Relaxed structures: I4/m Nb5Se4(110) on Im-3m V(110)

3 cells of Nb5Se4(110) on 12 of V(110), with [1-1-3] along [2-21]; the film is strained by +4.2% and −0.1% in the plane and −1.1% along its normal. The learned potential PET-MAD placed the film on the substrate, for up to three pairs of terminations. DFT then relaxed up to 6 Å on each side of the interface, with the rest of the substrate held and the rest of the film rigid, and the same atoms of each slab alone.

The interface (30 Nb, 24 Se and 72 V atoms), relaxed in r2SCAN+rVV10:
126
Lattice="-5.1596 7.2968 0 -5.1596 -7.2968 0 0 0 38.4" pbc="T T F"
V -5.157 -3.66 7.275
V -8.597 -1.228 7.275
V -6.017 -1.228 7.275
V -3.437 -1.228 7.275
V -9.457 1.204 7.275
V -6.877 1.204 7.275
V -4.297 1.204 7.275
V -1.717 1.204 7.275
V -7.737 3.636 7.275
V -5.157 3.636 7.275
V -2.577 3.636 7.275
V -6.017 6.069 7.275
V -6.019 -4.874 9.24
V -6.879 -2.441 9.24
V -4.299 -2.441 9.24
V -7.739 -0.009 9.24
V -5.159 -0.009 9.24
V -2.579 -0.009 9.24
V -8.599 2.423 9.24
V -6.019 2.423 9.24
V -3.439 2.423 9.24
V -6.879 4.855 9.24
V -4.299 4.855 9.24
V -5.159 7.288 9.24
V -4.3 -6.082 11.374
V -5.16 -3.65 11.374
V -2.581 -3.65 11.374
V -8.6 -1.218 11.374
V -6.02 -1.218 11.374
V -3.44 -1.218 11.374
V -0.861 -1.218 11.374
V -6.88 1.214 11.374
V -4.3 1.214 11.374
V -1.721 1.214 11.374
V -5.16 3.647 11.374
V -2.581 3.647 11.374
V -6.036 -4.88 13.44
V -6.876 -2.428 13.418
V -4.296 -2.414 13.426
V -1.719 -2.428 13.45
V -4.298 4.867 13.438
V -3.442 -4.86 13.452
V -7.744 0.003 13.467
V -5.154 0.01 13.492
V -2.579 -0.006 13.517
V -0.014 0.002 13.46
V -6.021 2.43 13.474
V -3.449 2.409 13.497
V -5.176 -3.663 15.442
V -4.299 -6.077 15.522
V -8.613 -1.194 15.52
V -6.024 -1.191 15.507
V -0.867 -1.194 15.531
V -7.734 3.645 15.468
V -5.143 3.635 15.504
V -2.582 3.623 15.47
V -3.441 -1.209 15.577
V -6.881 1.24 15.55
V -4.309 1.195 15.607
V -1.743 1.197 15.608
V -6.883 -2.497 17.445
V -3.506 -4.792 17.544
V -4.319 -2.484 17.491
V -6.799 4.792 17.498
V -4.25 4.931 17.509
V -5.135 -7.254 17.639
V -6.059 -4.949 17.566
V -7.758 0.071 17.609
V -5.21 0.072 17.627
V -3.405 2.398 17.669
V -6.005 2.484 17.684
V -2.606 -0.015 17.878
Se -7.821 -1.555 19.576
Se -0.978 -1.315 19.585
Se -4.333 -1.24 19.649
Se -4.378 -5.66 19.775
Nb -5.872 -3.456 19.803
Nb -2.659 -3.52 19.846
Nb -4.551 3.775 19.846
Se -6.139 1.709 20.125
Se -2.646 1.887 20.112
Nb -9.525 -0.509 21.465
Nb -6.1 -0.531 21.507
Nb -2.644 -0.419 21.524
Nb -7.824 -2.886 21.961
Nb -4.348 -2.839 22.003
Nb -6.124 4.488 21.997
Nb -6.067 -5.231 22.291
Nb -7.826 2.048 22.299
Nb -4.41 2.08 22.286
Se -7.831 -0.393 23.505
Se -4.383 -0.354 23.513
Se -0.915 -0.359 23.515
Nb -6.098 -2.408 24.105
Nb -2.658 -2.408 24.105
Nb -4.378 4.889 24.105
Se -4.378 -4.488 24.238
Se -6.097 2.809 24.238
Se -2.658 2.809 24.238
Se -6.098 -1.358 26.484
Se -2.658 -1.358 26.484
Se -4.378 5.938 26.484
Nb -7.817 -3.438 26.618
Nb -4.378 -3.438 26.618
Nb -6.098 3.859 26.618
Se -6.097 -5.432 27.259
Se -7.817 1.864 27.259
Se -4.377 1.864 27.259
Nb -7.816 -0.606 28.451
Nb -4.377 -0.606 28.451
Nb -0.937 -0.606 28.451
Nb -6.097 -2.995 28.744
Nb -2.658 -2.995 28.744
Nb -4.377 4.301 28.744
Nb -4.376 -5.269 29.301
Nb -6.096 2.028 29.301
Nb -2.656 2.028 29.301
Se -9.536 -0.242 30.558
Se -6.096 -0.242 30.558
Se -2.657 -0.242 30.558
Nb -7.818 -2.251 30.697
Nb -4.378 -2.251 30.697
Nb -6.098 5.046 30.697
Se -6.098 -4.297 31.152
Se -7.818 3 31.152
Se -4.378 3 31.152

The strained slab of I4/m Nb5Se4(110) alone (30 Nb and 24 Se atoms), relaxed in r2SCAN+rVV10:
54
Lattice="-5.1596 7.2968 0 -5.1596 -7.2968 0 0 0 25.6" pbc="T T F"
Se -7.851 -1.62 6.956
Se -4.411 -1.619 6.956
Se -6.131 5.678 6.956
Se -4.411 -5.675 7.533
Nb -6.131 -3.657 7.454
Nb -2.691 -3.657 7.454
Se -6.131 1.622 7.533
Se -2.692 1.622 7.533
Nb -4.412 3.64 7.454
Nb -9.571 -0.686 8.803
Nb -6.131 -0.687 8.803
Nb -2.692 -0.685 8.803
Nb -7.851 -2.893 9.418
Nb -4.411 -2.893 9.418
Nb -6.132 4.404 9.418
Nb -6.131 -5.247 9.659
Nb -7.851 2.049 9.659
Nb -4.411 2.049 9.659
Se -7.851 -0.44 10.843
Se -4.412 -0.44 10.843
Se -0.972 -0.44 10.842
Nb -6.131 -2.441 11.543
Nb -2.692 -2.441 11.543
Nb -4.412 4.856 11.543
Se -4.411 -4.521 11.676
Se -6.131 2.775 11.676
Se -2.692 2.776 11.676
Se -6.132 -1.392 13.922
Se -2.692 -1.392 13.922
Se -4.412 5.905 13.922
Nb -7.851 -3.472 14.055
Nb -4.412 -3.472 14.055
Nb -6.131 3.825 14.055
Se -6.131 -5.466 14.696
Se -7.851 1.831 14.696
Se -4.411 1.831 14.696
Nb -7.85 -0.639 15.889
Nb -4.411 -0.64 15.889
Nb -0.971 -0.639 15.889
Nb -6.131 -3.029 16.182
Nb -2.691 -3.029 16.182
Nb -4.411 4.268 16.182
Nb -4.41 -5.303 16.739
Nb -6.13 1.994 16.739
Nb -2.69 1.994 16.739
Se -9.57 -0.276 17.996
Se -6.13 -0.276 17.996
Se -2.691 -0.276 17.996
Nb -7.852 -2.285 18.135
Nb -4.412 -2.285 18.135
Nb -6.132 5.012 18.135
Se -6.132 -4.33 18.59
Se -7.852 2.966 18.59
Se -4.412 2.966 18.59
